Relaxed surfaces of Y4GaTe3 (Cmcm)

Miller indices refer to the conventional cell with roughly a = 4.3 Å, b = 48.2 Å, c = 4.2 Å. A slab's termination, or an adsorbate's site, needn't be the most stable one. Unless it was free, the lattice is the bulk crystal's, which may come from another functional.

A (010) slab (2 Ga, 6 Te and 8 Y atoms), relaxed in RPBE:
16
Lattice="4.2531 0 0 0 4.3535 0 0 0 37.4229" pbc="T T F"
Te 1.063 0 7.567
Y 3.19 2.177 8.357
Y 1.063 0 10.736
Te 3.19 2.177 11.419
Te 1.063 0 14.086
Y 3.19 2.177 14.826
Y 1.063 0 17.247
Ga 3.19 2.177 17.823
Ga 1.063 2.177 19.6
Y 3.19 0 20.175
Y 1.063 2.177 22.597
Te 3.19 0 23.337
Te 1.063 2.177 26.004
Y 3.19 0 26.687
Y 1.063 2.177 29.066
Te 3.19 0 29.856

A (010) slab with N added as an adsorbate (4 Ga, 1 N, 12 Te and 16 Y atoms), relaxed in RPBE with the first 26 atoms held:
33
Lattice="4.2531 4.3535 0 -4.2531 4.3535 0 0 0 37.4229" pbc="T T F"
Te -3.19 4.354 6.317
Te 1.063 4.354 6.317
Y -1.063 2.177 7.107
Y -1.063 6.53 7.107
Y -3.19 4.354 9.486
Y 1.063 4.354 9.486
Te -1.063 2.177 10.169
Te -1.063 6.53 10.169
Te -3.19 4.354 12.836
Te 1.063 4.354 12.836
Y -1.063 2.177 13.576
Y -1.063 6.53 13.576
Y -3.19 4.354 15.997
Y 1.063 4.354 15.997
Ga -1.063 2.177 16.573
Ga -1.063 6.53 16.573
Ga 1.063 2.177 18.35
Ga 1.063 6.53 18.35
Y -1.063 4.354 18.925
Y 3.19 4.354 18.925
Y 1.063 2.177 21.347
Y 1.063 6.53 21.347
Te -1.063 4.354 22.087
Te 3.19 4.354 22.087
Te 1.063 2.177 24.754
Te 1.063 6.53 24.754
Y -1.063 4.354 25.186
Y 3.191 4.353 25.186
Te 3.172 4.121 28.269
Te -1.081 4.586 28.269
Y 0.539 2.177 29.439
Y 1.504 6.53 29.362
N -1.129 2.177 30.575

A (010) slab with N added as an adsorbate (4 Ga, 1 N, 12 Te and 16 Y atoms), relaxed in RPBE with the first 26 atoms held:
33
Lattice="4.2531 4.3535 0 -4.2531 4.3535 0 0 0 37.4229" pbc="T T F"
Te -3.19 4.354 6.317
Te 1.063 4.354 6.317
Y -1.063 2.177 7.107
Y -1.063 6.53 7.107
Y -3.19 4.354 9.486
Y 1.063 4.354 9.486
Te -1.063 2.177 10.169
Te -1.063 6.53 10.169
Te -3.19 4.354 12.836
Te 1.063 4.354 12.836
Y -1.063 2.177 13.576
Y -1.063 6.53 13.576
Y -3.19 4.354 15.997
Y 1.063 4.354 15.997
Ga -1.063 2.177 16.573
Ga -1.063 6.53 16.573
Ga 1.063 2.177 18.35
Ga 1.063 6.53 18.35
Y -1.063 4.354 18.925
Y 3.19 4.354 18.925
Y 1.063 2.177 21.347
Y 1.063 6.53 21.347
Te -1.063 4.354 22.087
Te 3.19 4.354 22.087
Te 1.063 2.177 24.754
Te 1.063 6.53 24.754
Y 3.19 4.344 25.282
Y -1.063 4.355 25.318
Y 1.452 2.085 27.931
Y 0.67 6.439 27.933
Te 3.187 4.657 28.388
Te -1.065 3.875 28.513
N -1.066 5.899 29.115

A (010) slab (4 Ga, 12 Te and 16 Y atoms), relaxed in RPBE with the first 26 atoms held:
32
Lattice="4.2531 4.3535 0 -4.2531 4.3535 0 0 0 37.4229" pbc="T T F"
Te -3.19 4.354 6.317
Te 1.063 4.354 6.317
Y -1.063 2.177 7.107
Y -1.063 6.53 7.107
Y -3.19 4.354 9.486
Y 1.063 4.354 9.486
Te -1.063 2.177 10.169
Te -1.063 6.53 10.169
Te -3.19 4.354 12.836
Te 1.063 4.354 12.836
Y -1.063 2.177 13.576
Y -1.063 6.53 13.576
Y -3.19 4.354 15.997
Y 1.063 4.354 15.997
Ga -1.063 2.177 16.573
Ga -1.063 6.53 16.573
Ga 1.063 2.177 18.35
Ga 1.063 6.53 18.35
Y -1.063 4.354 18.925
Y 3.19 4.354 18.925
Y 1.063 2.177 21.347
Y 1.063 6.53 21.347
Te -1.063 4.354 22.087
Te 3.19 4.354 22.087
Te 1.063 2.177 24.754
Te 1.063 6.53 24.754
Y -1.065 4.353 25.426
Y 3.188 4.354 25.426
Y 1.053 2.177 27.817
Y 1.057 6.53 27.819
Te -1.074 4.355 28.592
Te 3.179 4.352 28.592
